Relaxed structures: Mg2MnNi3

One point defect at a time was put into Mg2MnNi3: Mn vacancy; Mn-on-Ni antisite. The perfect cell has 36 atoms. Its lattice was held, and the atoms relaxed.

Mg2MnNi3 (P63/mmc), spin-polarized, relaxed in r2SCAN:
{"group": "P6_3/mmc", "cell": {"a": 4.914, "c": 7.749}, "sites": [["Mg", "4f", "1/3", "2/3", 0.0673], ["Mn", "2a", 0, 0, 0], ["Ni", "6h", 0.1732, 0.3464, 0.75]]}

A neutral Mn vacancy in Mg2MnNi3 (P63/mmc), 36-atom cell, spin-polarized, relaxed in r2SCAN:
{"group": "R-3", "cell": {"a": 8.511, "c": 23.248}, "sites": [["Mg", "18f", 0.0001, 0.3284, 0.9778], ["Mg", "18f", 0.0007, 0.3324, 0.1888], ["Mn", "3b", 0, 0, 0.5], ["Mn", "6c", 0, 0, 0.1681], ["Mn", "6c", 0, 0, 0.3335], ["Ni", "18f", 0, 0.8324, 0.9157], ["Ni", "18f", 0.0024, 0.1759, 0.7492], ["Ni", "18f", 0.0026, 0.8272, 0.5836]]}

A neutral Mn vacancy in Mg2MnNi3 (P63/mmc), 36-atom cell, spin-polarized, relaxed in PBEsol:
{"group": "R-3", "cell": {"a": 8.437, "c": 23.009}, "sites": [["Mg", "18f", 0, 0.3291, 0.9781], ["Mg", "18f", 0.0007, 0.3326, 0.1884], ["Mn", "3b", 0, 0, 0.5], ["Mn", "6c", 0, 0, 0.1675], ["Mn", "6c", 0, 0, 0.3334], ["Ni", "18f", 0, 0.8318, 0.9149], ["Ni", "18f", 0.0019, 0.1734, 0.7494], ["Ni", "18f", 0.0021, 0.8289, 0.5836]]}

A neutral Mn-on-Ni antisite in Mg2MnNi3 (P63/mmc), 36-atom cell, spin-polarized, relaxed in r2SCAN:
{"group": "C2", "cell": {"a": 14.741, "b": 8.511, "c": 9.176, "beta": 122.38}, "sites": [["Mg", "4c", 0.0608, 0.0821, 0.1829], ["Mg", "4c", 0.0613, 0.2497, 0.682], ["Mg", "4c", 0.1067, 0.5833, 0.8136], ["Mg", "4c", 0.1077, 0.7513, 0.3226], ["Mg", "4c", 0.2274, 0.7494, 0.6839], ["Mg", "4c", 0.2306, 0.5832, 0.1847], ["Mn", "2a", 0, 0.591, 0], ["Mn", "4c", 0.0828, 0.9166, 0.7493], ["Mn", "4c", 0.0869, 0.4052, 0.2604], ["Mn", "4c", 0.2495, 0.9169, 0.2499], ["Ni", "2b", 0, 0.7434, 0.5], ["Ni", "4c", 0.0805, 0.8344, 0.9993], ["Ni", "4c", 0.0806, 0.5033, 0.5013], ["Ni", "4c", 0.0863, 0.0023, 0.5003], ["Ni", "4c", 0.087, 0.3375, 0.9997], ["Ni", "4c", 0.1664, 0.0927, 0.9994], ["Ni", "4c", 0.1677, 0.2406, 0.5042], ["Ni", "4c", 0.2463, 0.0024, 0.4992], ["Ni", "4c", 0.2472, 0.332, 0.0005]]}

A neutral Mn-on-Ni antisite in Mg2MnNi3 (P63/mmc), 36-atom cell, spin-polarized, relaxed in PBEsol (doubtful):
{"group": "C2", "cell": {"a": 14.613, "b": 8.437, "c": 9.086, "beta": 122.42}, "sites": [["Mg", "4c", 0.0605, 0.4172, 0.1839], ["Mg", "4c", 0.0611, 0.2504, 0.6837], ["Mg", "4c", 0.1066, 0.9191, 0.82], ["Mg", "4c", 0.1073, 0.7495, 0.3143], ["Mg", "4c", 0.2293, 0.9173, 0.1854], ["Mg", "4c", 0.2312, 0.7498, 0.6862], ["Mn", "2b", 0, 0.7516, 0.5], ["Mn", "4c", 0.0828, 0.5888, 0.7487], ["Mn", "4c", 0.0831, 0.0827, 0.2499], ["Mn", "4c", 0.25, 0.5827, 0.2492], ["Ni", "2a", 0, 0.9125, 0], ["Ni", "4c", 0.0806, 0.6696, 0.9988], ["Ni", "4c", 0.0816, 0.9924, 0.5003], ["Ni", "4c", 0.0856, 0.17, 0.9996], ["Ni", "4c", 0.0866, 0.4965, 0.4998], ["Ni", "4c", 0.1661, 0.413, 0.9985], ["Ni", "4c", 0.1667, 0.253, 0.5002], ["Ni", "4c", 0.2477, 0.4958, 0.4997], ["Ni", "4c", 0.2479, 0.1701, 0.0009]]}
